Relaxed point defects in PClS2Zn4 (I-42m)

Each is one defect in a periodic cell, named by the atoms that it adds and removes. Nearby atoms may have rearranged, and its site needn't be the most stable one. Unless it was free, the lattice is the bulk crystal's, which may come from another functional.

Zn in place of one P atom (Cl6P5S12Zn25, charge +1), relaxed in r2SCAN:
48
Lattice="2.7222 -8.1667 -5.5588 2.7222 8.1667 -5.5588 8.1667 -2.7222 5.5588" pbc="T T T"
Zn 6.301 0.828 -9.119
S 8.176 -0.12 -8.302
S 5.348 2.717 -8.346
S 5.497 -2.792 -8.225
Zn 4.002 -4.039 -6.912
Zn 7.008 -1.597 -6.912
Zn 3.897 1.532 -6.942
P 8.056 2.645 -5.661
Cl 5.377 -5.546 -5.558
Cl 10.906 -0.12 -5.562
Cl 5.415 -0.031 -5.576
P 2.734 2.862 -5.572
P 8.21 -2.815 -5.471
Zn 6.886 -4.035 -4.095
Zn 3.95 -1.542 -4.142
Zn 9.382 -1.448 -4.102
Zn 6.899 1.475 -4.103
Zn 4.034 4.01 -4.121
Zn 12.523 -3.808 -3.597
S 2.788 0.069 -2.879
S 8.084 5.384 -2.917
S 8.14 -5.496 -2.752
S 5.423 -2.737 -2.791
S 8.156 0.026 -2.773
S 5.46 2.75 -2.777
S 10.806 -2.679 -2.667
Zn 4.157 -4.209 -1.519
Zn 6.66 -1.227 -1.489
Zn 6.676 -6.755 -1.447
Zn 9.613 -4.266 -1.427
Zn 4.204 1.319 -1.428
Zn 9.594 1.311 -1.439
Zn 6.721 4.183 -1.408
Cl 2.585 -2.593 -0.058
P 10.866 -5.498 -0.007
Cl 8.153 -2.722 0.02
P 5.441 0.019 -0.041
Cl 8.361 2.927 0.009
Zn 10.812 5.33 -0.046
Zn 9.564 -6.784 1.321
Zn 6.566 -4.285 1.303
Zn 4.139 -1.263 1.306
Zn 9.721 -1.159 1.369
Zn 6.618 1.211 1.469
S 8.075 -5.498 2.62
S 8.213 0.04 2.71
Zn 9.161 -3.734 3.497
Zn 7.211 -1.817 3.479

Zn in place of one P atom (Cl6P5S12Zn25, charge +3), relaxed in r2SCAN:
48
Lattice="2.7222 -8.1667 -5.5588 2.7222 8.1667 -5.5588 8.1667 -2.7222 5.5588" pbc="T T T"
S 5.491 -2.732 -8.353
S 5.381 2.74 -8.356
S 8.157 -0.049 -8.34
Zn 3.954 -3.906 -6.973
Zn 3.974 1.452 -6.962
Zn 6.879 -1.457 -6.938
P 2.725 -2.661 -5.559
P 8.131 -2.741 -5.569
Cl 5.442 0.011 -5.557
P 8.152 2.714 -5.569
Cl 5.391 -5.485 -5.529
Zn 3.987 -1.47 -4.11
Zn 9.323 -1.51 -4.114
Zn 6.948 1.491 -4.1
Zn 3.939 3.865 -4.095
Zn 6.952 -3.913 -4.04
Zn 4.28 -6.594 -3.81
Zn 12.046 -4.283 -3.818
S 8.177 -5.442 -2.772
S 5.424 -2.706 -2.762
S 10.879 -2.673 -2.803
S 2.725 0.043 -2.752
S 8.159 -0.009 -2.801
S 5.447 2.707 -2.786
S 10.828 2.7 -2.78
S 8.154 5.393 -2.785
Zn 9.33 -9.333 -1.766
Zn 1.546 -1.573 -1.754
Zn 6.672 -6.647 -1.467
Zn 4.229 -4.211 -1.466
Zn 6.681 -1.221 -1.468
Zn 9.657 1.133 -1.479
Zn 6.606 4.209 -1.469
Zn 9.627 -4.187 -1.442
Zn 4.282 1.217 -1.449
Cl 8.224 -8.214 -0.031
Cl 2.665 -2.672 -0.014
Cl 8.165 -2.724 0.011
P 5.489 0.002 0.013
P 10.883 -0.033 -0.004
Cl 8.229 2.775 0.01
Zn 9.657 -6.629 1.41
Zn 6.705 -4.19 1.367
Zn 9.633 -1.277 1.402
Zn 4.238 -1.22 1.429
Zn 6.673 1.256 1.465
S 8.223 0.018 2.796
Zn 8.172 -2.71 5.536

Zn in place of one P atom (Cl6P5S12Zn25, charge -1), relaxed in r2SCAN:
48
Lattice="2.7222 -8.1667 -5.5588 2.7222 8.1667 -5.5588 8.1667 -2.7222 5.5588" pbc="T T T"
S 5.308 2.781 -8.298
S 5.57 -2.826 -8.129
Zn 4.007 -3.985 -6.959
Zn 7.073 -1.463 -6.984
Zn 3.889 1.529 -6.958
P 8.074 2.678 -5.654
Cl 5.546 -5.44 -5.582
Cl 10.836 -0.094 -5.59
Cl 5.405 -0.022 -5.575
P 8.226 -2.752 -5.534
Cl 5.441 5.423 -5.465
Zn 3.374 -6.988 -4.2
Zn 3.928 -1.549 -4.161
Zn 6.923 -3.957 -4.125
Zn 9.441 -1.484 -4.119
Zn 6.909 1.482 -4.12
Zn 3.981 3.99 -4.119
Zn 12.561 -3.86 -3.578
S 10.725 2.606 -3.061
S 5.281 -8.147 -2.935
S 2.75 0.027 -2.923
S 8.128 -5.486 -2.802
S 5.402 -2.74 -2.799
S 8.135 -0.026 -2.805
S 5.42 2.685 -2.792
S 8.217 5.454 -2.701
S 10.807 -2.728 -2.638
Zn 6.544 -6.715 -1.582
Zn 4.115 -4.187 -1.464
Zn 6.648 -1.236 -1.478
Zn 9.585 1.295 -1.494
Zn 6.694 4.208 -1.506
Zn 9.571 -4.286 -1.415
Zn 4.2 1.211 -1.442
Zn 10.851 -9.447 -1.059
Cl 8.068 2.643 -0.089
P 10.847 -5.521 -0.013
Cl 8.137 -2.727 -0.011
P 5.386 -0.08 0.001
P 10.862 0.122 -0.032
Zn 10.8 4.74 -0.038
Zn 9.53 -6.807 1.309
Zn 6.43 -4.2 1.414
Zn 9.68 -1.181 1.355
Zn 6.625 1.225 1.376
Zn 4.21 -1.318 1.527
S 8.243 0.084 2.684
Zn 9.072 -3.792 3.48

Zn in place of one P atom (Cl6P5S12Zn25, charge -3), loosely relaxed in r2SCAN:
48
Lattice="2.7222 -8.1667 -5.5588 2.7222 8.1667 -5.5588 8.1667 -2.7222 5.5588" pbc="T T T"
S 8.149 -0.022 -8.369
S 5.537 -2.755 -8.163
Zn 3.988 -3.98 -6.981
Zn 7.117 -1.504 -6.988
Zn 3.964 1.635 -7.023
Cl 5.552 -5.398 -5.641
P 8.269 -2.77 -5.518
Cl 5.453 -0.013 -5.546
Cl 5.504 5.294 -5.481
Cl 10.759 0.077 -5.436
Zn 3.38 -7.528 -4.726
Zn 3.949 -1.519 -4.162
Zn 6.944 -3.988 -4.143
Zn 9.475 -1.501 -4.086
Zn 6.937 1.503 -4.128
Zn 3.925 4.026 -4.111
Zn 12.695 -3.643 -3.694
S 2.798 0.066 -2.914
S 2.717 -5.456 -2.825
S 8.157 -5.477 -2.784
S 5.434 -2.75 -2.816
S 8.137 -0.03 -2.815
S 5.428 2.738 -2.832
S 10.826 -2.679 -2.594
Zn 6.626 -6.764 -1.499
Zn 4.143 -4.274 -1.502
Zn 6.63 -1.219 -1.492
Zn 4.233 1.259 -1.494
Zn 9.644 1.293 -1.535
Zn 6.724 4.229 -1.527
Zn 9.621 -4.248 -1.417
Zn 10.174 -9.499 -1.131
Zn 1.392 -0.71 -1.136
Zn 9.987 4.546 -0.477
Cl 7.893 2.469 -0.228
P 5.431 -5.47 -0.068
P 10.854 -5.509 0.003
Cl 8.134 -2.704 -0.003
P 5.331 -0.088 -0.026
P 10.858 0.097 -0.026
Zn 9.669 -1.177 1.405
Zn 6.58 1.159 1.399
Zn 9.61 -6.703 1.506
Zn 6.586 -4.283 1.471
Zn 4.128 -1.318 1.479
S 8.137 -5.43 2.714
S 5.443 -2.728 2.718
S 8.2 0.101 2.677

Zn in place of one P atom (Cl6P5S12Zn25, charge -2, atomic moments summing to 0.5 μB), relaxed in r2SCAN:
48
Lattice="2.7222 -8.1667 -5.5588 2.7222 8.1667 -5.5588 8.1667 -2.7222 5.5588" pbc="T T T"
S 5.378 2.741 -8.321
S 5.539 -2.766 -8.15
Zn 4.006 -3.989 -6.994
Zn 7.092 -1.486 -6.991
Zn 3.927 1.585 -6.96
Cl 5.522 -5.443 -5.617
Cl 5.423 -0.009 -5.569
P 8.117 2.682 -5.641
P 8.23 -2.772 -5.527
Cl 10.77 -0.043 -5.531
Cl 5.498 5.354 -5.47
Zn 3.366 -7.126 -4.288
Zn 3.958 -1.547 -4.183
Zn 6.918 -3.999 -4.146
Zn 9.418 -1.512 -4.081
Zn 6.917 1.504 -4.12
Zn 3.954 4.026 -4.09
Zn 12.501 -3.771 -3.639
S 2.785 0.048 -2.963
S 5.368 -8.168 -2.864
S 8.136 -5.486 -2.792
S 5.418 -2.755 -2.809
S 8.134 -0.011 -2.802
S 5.43 2.718 -2.798
S 10.78 -2.682 -2.565
Zn 1.104 -1.104 -1.872
Zn 6.606 -6.764 -1.515
Zn 4.127 -4.21 -1.455
Zn 6.631 -1.218 -1.493
Zn 4.205 1.228 -1.473
Zn 9.624 1.322 -1.516
Zn 6.736 4.223 -1.5
Zn 9.57 -4.283 -1.397
Zn 10.476 -9.444 -1.087
Cl 7.995 2.565 -0.16
Zn 10.613 4.765 -0.136
P 10.863 -5.531 -0.017
Cl 8.13 -2.713 -0.009
P 5.352 -0.081 -0.014
P 10.867 0.142 -0.023
Zn 9.587 -6.819 1.351
Zn 6.496 -4.228 1.439
Zn 9.666 -1.159 1.361
Zn 6.605 1.202 1.372
Zn 4.197 -1.32 1.527
S 8.09 -5.536 2.53
S 8.221 0.106 2.66
S 5.501 -2.713 2.816

S in place of one P atom (Cl16P15S33Zn64, charge +1), relaxed in r2SCAN:
128
Lattice="10.8889 10.8889 0 -10.8889 10.8889 0 0 10.8889 11.1175" pbc="T T T"
P 0 5.452 0
Cl -2.725 8.163 0.002
Cl 2.723 8.164 0.002
P -5.438 10.89 -0.001
P -0.002 10.89 0
P 5.439 10.889 0
S 10.888 10.888 0
Cl -8.212 13.561 0.018
Cl -2.724 13.61 0
Cl 2.724 13.608 0
P 0 16.327 0
P 5.441 16.336 0.002
Cl -2.678 19.095 0.022
Zn -4.21 6.679 1.449
Zn -1.226 4.245 1.464
Zn 1.232 6.682 1.452
Zn -6.648 9.667 1.463
Zn -1.225 9.668 1.463
Zn 4.211 9.664 1.458
Zn -4.206 12.119 1.452
Zn 1.229 12.114 1.453
Zn 6.65 12.116 1.462
Zn -9.61 12.17 1.474
Zn -6.66 15.12 1.48
Zn -1.227 15.099 1.457
Zn 4.212 15.102 1.454
Zn -4.232 17.547 1.477
Zn 1.227 17.54 1.46
Zn -1.281 20.502 1.476
S -0.01 2.704 2.75
S 0.011 19.076 2.75
S -2.724 5.447 2.781
S 2.719 5.448 2.781
S -5.443 8.167 2.778
S 0.001 8.167 2.779
S 5.442 8.169 2.78
S -8.185 10.88 2.752
S -2.723 10.889 2.784
S 2.723 10.89 2.782
S 8.184 10.899 2.753
S -5.44 13.608 2.779
S 0.003 13.609 2.778
S 5.444 13.611 2.779
S -2.719 16.33 2.781
S 2.723 16.334 2.78
Zn -1.493 6.949 4.101
Zn -3.949 9.399 4.104
Zn 1.493 9.396 4.096
Zn -6.943 12.392 4.09
Zn -1.496 12.39 4.094
Zn 3.945 12.387 4.101
Zn -9.392 14.837 4.091
Zn -3.948 14.84 4.112
Zn 1.492 14.837 4.1
Zn 6.938 14.842 4.102
Zn -6.944 17.838 4.109
Zn -1.499 17.837 4.089
Zn 3.946 17.837 4.098
Zn -3.947 20.28 4.09
Zn 1.485 20.297 4.114
Zn -1.491 23.274 4.109
Cl -0.003 21.777 5.546
P -2.722 8.169 5.562
P 2.712 8.175 5.565
Cl -5.444 10.894 5.56
Cl -0.001 10.884 5.573
P -2.717 13.605 5.565
P 2.718 13.611 5.561
P 8.166 13.612 5.556
Cl -10.881 16.329 5.56
Cl -5.446 16.331 5.56
Cl -0.008 16.329 5.56
Cl 5.443 16.333 5.559
P -2.716 19.062 5.552
P 2.717 19.058 5.556
Cl -5.445 21.767 5.559
P 2.713 24.492 5.552
Zn -1.483 9.399 7.002
Zn -3.944 12.389 7.029
Zn 1.49 12.377 7.008
Zn -6.938 14.833 7.002
Zn -1.495 14.837 7.022
Zn 3.952 14.839 7.011
Zn -9.389 17.833 7.03
Zn -3.944 17.831 7.01
Zn 1.494 17.835 7.021
Zn 6.942 17.832 7.02
Zn -6.939 20.278 7.022
Zn -1.492 20.283 7.017
Zn 3.949 20.286 7.008
Zn -3.946 23.273 7.018
Zn 1.495 23.275 7.025
Zn -1.489 25.725 7.011
S 5.444 13.612 8.338
S -2.717 16.334 8.339
S 2.725 16.333 8.337
S -5.442 19.057 8.338
S 0 19.057 8.339
S 5.442 19.055 8.337
S -2.72 21.777 8.334
S 2.724 21.775 8.333
S -0.001 24.499 8.338
S 5.441 24.495 8.338
S -2.721 27.22 8.337
S 2.721 27.216 8.335
S 0.01 13.591 8.367
S 10.879 19.073 8.368
S -8.182 21.785 8.365
S 8.188 21.766 8.364
Zn -1.281 12.168 9.644
Zn -4.237 15.125 9.637
Zn -6.664 17.55 9.641
Zn -9.61 20.501 9.641
Zn 6.647 20.558 9.649
Zn 1.224 15.133 9.653
Zn -1.23 17.574 9.666
Zn 4.21 17.571 9.668
Zn -4.21 20.554 9.659
Zn 1.224 20.56 9.657
Zn -6.65 23.006 9.656
Zn -1.228 23.004 9.659
Zn 4.209 23.005 9.661
Zn -4.214 25.996 9.663
Zn 1.228 25.99 9.66
Zn -1.227 28.427 9.656
Cl -2.678 13.561 11.101
P 5.441 16.334 11.116
Cl -8.213 19.096 11.098

Cl in place of one S atom (Cl17P16S31Zn64, charge +1), relaxed in r2SCAN:
128
Lattice="10.8889 10.8889 0 -10.8889 10.8889 0 0 10.8889 11.1175" pbc="T T T"
Cl 2.717 8.161 0.005
P -5.445 10.891 0.002
P -0.004 10.891 0.002
Cl -8.173 13.608 0.023
Cl -2.725 13.609 0.003
Cl 2.723 13.605 0.001
Cl 8.166 13.606 0.023
P -0.005 16.332 0.001
P 5.436 16.334 0.002
Cl -2.72 19.052 0.004
Cl 2.716 19.058 0
Zn -1.42 4.348 1.304
Zn -9.495 11.995 1.313
Zn -4.242 6.696 1.447
Zn -1.221 20.515 1.447
Zn 1.216 6.708 1.452
Zn -6.656 9.648 1.452
Zn -1.234 9.67 1.457
Zn 4.214 9.664 1.463
Zn -4.211 12.118 1.453
Zn 1.225 12.118 1.459
Zn 6.639 12.109 1.474
Zn -6.642 15.111 1.469
Zn -1.226 15.106 1.465
Zn 4.208 15.105 1.457
Zn -4.214 17.557 1.457
Zn 1.23 17.554 1.452
S 2.726 5.471 2.759
S -0.001 8.176 2.782
S 5.445 8.164 2.778
S -8.148 10.888 2.796
S -2.726 10.891 2.779
S 2.721 10.888 2.779
S -5.437 13.615 2.783
S 0 13.61 2.782
S 5.437 13.609 2.785
S -2.724 16.336 2.781
S 2.722 16.335 2.777
S 8.136 16.341 2.797
S -0.001 19.048 2.778
S 5.442 19.06 2.788
S -2.728 21.75 2.762
Cl -0.001 24.493 2.78
Zn -1.504 6.975 4.088
Zn -3.948 9.404 4.104
Zn 1.495 9.408 4.108
Zn -6.912 12.399 4.103
Zn -1.498 12.392 4.098
Zn 3.939 12.382 4.105
Zn -3.944 14.849 4.109
Zn 1.496 14.838 4.096
Zn 6.905 14.832 4.108
Zn -1.496 17.823 4.106
Zn 3.943 17.829 4.098
Zn -6.926 17.854 4.111
Zn -3.968 20.262 4.112
Zn 1.498 20.255 4.087
Zn -1.628 23.096 4.247
Zn -9.264 15.025 4.251
Cl -0.001 5.437 5.538
Cl -0.002 21.777 5.539
P 2.717 8.172 5.562
Cl -0.003 10.885 5.561
P -2.726 13.611 5.561
P 2.717 13.612 5.56
P 8.165 13.644 5.571
Cl -5.453 16.327 5.565
Cl 0.001 16.327 5.561
Cl 5.446 16.327 5.558
P -2.724 19.05 5.562
P 2.721 19.053 5.562
P 8.158 19.058 5.565
Cl -5.435 21.779 5.563
Cl 5.439 21.78 5.558
P 2.717 24.471 5.569
Zn -1.491 9.398 7.01
Zn -3.949 12.387 7.019
Zn 1.496 12.374 7.01
Zn -6.941 14.835 7.022
Zn -1.497 14.845 7.007
Zn 3.95 14.834 7.012
Zn -9.38 17.846 7.04
Zn -3.952 17.83 7.026
Zn 1.49 17.824 7.015
Zn 6.938 17.828 7.025
Zn -6.937 20.284 7.016
Zn -1.512 20.268 7.034
Zn 3.948 20.284 7.016
Zn -3.949 23.281 7.029
Zn -1.492 25.728 7.049
Zn 1.489 23.279 7.052
S -0.001 8.17 8.337
S -5.448 13.613 8.335
S -0.002 13.608 8.327
S 5.443 13.611 8.339
S -2.719 16.332 8.343
S 2.724 16.33 8.337
S -5.447 19.058 8.339
S -0.002 19.055 8.336
S 5.442 19.057 8.337
S -8.169 21.775 8.342
S -2.724 21.782 8.34
S 2.721 21.777 8.342
S 8.164 21.775 8.337
S -0.003 24.503 8.348
S -2.721 27.224 8.346
S 2.722 27.219 8.339
Zn -1.224 12.118 9.627
Zn -4.243 15.127 9.639
Zn 1.218 15.103 9.623
Zn -6.657 22.992 9.643
Zn -6.672 17.566 9.658
Zn -1.221 17.561 9.651
Zn 4.216 17.564 9.656
Zn -9.668 20.553 9.65
Zn -4.221 20.554 9.658
Zn 1.22 20.556 9.66
Zn 6.668 20.554 9.657
Zn -1.235 23.009 9.67
Zn 4.214 23.012 9.663
Zn -4.218 25.995 9.663
Zn 1.231 26.001 9.669
Zn -1.222 28.453 9.661
P 0.028 16.332 11.109
P 5.443 16.339 11.114
Cl -2.717 19.043 11.116
P 5.439 21.775 11.116
P 10.857 21.777 11.106

S in place of one Cl atom (Cl15P16S33Zn64, charge -1), relaxed in r2SCAN:
128
Lattice="10.8889 10.8889 0 -10.8889 10.8889 0 0 10.8889 11.1175" pbc="T T T"
P -0.007 5.444 0
P 5.442 5.445 0
P -5.447 10.886 0.002
P 5.443 10.893 -0.001
Cl -8.163 13.61 0.003
Cl -2.723 13.608 -0.001
Cl 8.166 13.607 0
P 0.003 16.334 0.001
P 5.441 16.333 -0.001
Cl -2.724 19.047 0
Cl 2.723 19.051 0.003
P 0 21.781 0.021
Zn -1.22 9.667 1.445
Zn 1.225 12.111 1.441
Zn -1.209 4.207 1.476
Zn -4.214 6.675 1.451
Zn 1.233 6.668 1.45
Zn -6.683 9.682 1.479
Zn 4.223 9.656 1.456
Zn -9.667 12.121 1.498
Zn -4.22 12.123 1.452
Zn 6.683 12.099 1.47
Zn -6.669 15.109 1.464
Zn -1.23 15.109 1.456
Zn 4.214 15.098 1.454
Zn -4.218 17.56 1.457
Zn 1.208 17.574 1.474
Zn -1.227 20.558 1.496
S 2.724 5.447 2.778
S -2.719 5.453 2.771
S -5.438 8.168 2.775
S 0.002 8.167 2.774
S -2.718 10.891 2.771
S 2.72 10.887 2.772
S -5.442 13.613 2.781
S 0 13.606 2.774
S 5.439 13.606 2.776
S -2.724 16.332 2.776
S 2.719 16.326 2.771
S -5.445 19.052 2.781
S 0.01 19.062 2.798
S -2.721 21.79 2.797
S 2.716 21.768 2.796
S -0.015 24.498 2.804
Zn -1.495 6.943 4.098
Zn -3.948 9.397 4.096
Zn 1.499 9.392 4.093
Zn -6.968 12.398 4.092
Zn -1.501 12.392 4.095
Zn 3.947 12.385 4.1
Zn -9.383 14.817 4.095
Zn -3.951 14.845 4.101
Zn 1.494 14.839 4.097
Zn 6.946 14.836 4.087
Zn -6.941 17.832 4.099
Zn 3.939 17.838 4.087
Zn -1.506 17.855 4.093
Zn -3.922 20.273 4.096
Zn 1.375 20.406 4.258
Zn -1.377 23.152 4.264
P 8.163 13.613 5.537
P 2.722 19.058 5.538
Cl 0 5.45 5.561
P -2.724 8.167 5.558
P 2.718 8.168 5.56
Cl -5.432 10.884 5.559
Cl 0.001 10.885 5.559
Cl 5.436 10.883 5.559
P -2.725 13.613 5.56
P 2.719 13.61 5.559
Cl -5.445 16.33 5.552
Cl 0.003 16.317 5.558
Cl 5.444 16.328 5.565
P -2.723 19.054 5.579
S 0.001 21.776 5.557
P 2.721 24.501 5.58
Zn -1.374 20.404 6.854
Zn 1.375 23.152 6.857
Zn -1.498 9.391 7.017
Zn -3.949 12.382 7.021
Zn 1.499 12.387 7.026
Zn -6.946 14.835 7.026
Zn -1.491 14.841 7.013
Zn 3.953 14.84 7.014
Zn -9.396 17.829 7.021
Zn -3.942 17.834 7.03
Zn 6.939 17.823 7.017
Zn 1.511 17.853 7.021
Zn -6.939 20.286 7.014
Zn 3.929 20.273 7.02
Zn -3.922 23.282 7.023
Zn -1.504 25.703 7.019
S -0.002 8.172 8.342
S -5.439 13.609 8.341
S 0.001 13.611 8.342
S 5.444 13.614 8.336
S -2.717 16.326 8.344
S 2.726 16.33 8.339
S 8.166 16.334 8.34
S -5.449 19.061 8.341
S -0.011 19.057 8.313
S 5.449 19.053 8.336
S -8.167 21.779 8.345
S -2.718 21.763 8.32
S 2.72 21.788 8.318
S 8.172 21.776 8.345
S 0.012 24.496 8.318
S 2.719 27.229 8.345
Zn -1.206 17.573 9.641
Zn -4.207 20.575 9.643
Zn 1.222 20.553 9.614
Zn -1.224 23 9.621
Zn 4.209 22.987 9.639
Zn 1.205 25.987 9.64
Zn -1.22 12.114 9.672
Zn -4.216 15.108 9.66
Zn 1.23 15.115 9.662
Zn -6.674 17.569 9.661
Zn 4.22 17.56 9.654
Zn -9.667 20.561 9.673
Zn 6.667 20.551 9.661
Zn -6.666 23.013 9.662
Zn -4.221 26.001 9.657
Zn -1.229 28.448 9.66
Cl -2.72 19.05 11.116
Cl 2.726 19.047 11.116
P 0.001 21.775 11.096
Cl 2.724 24.493 11.114
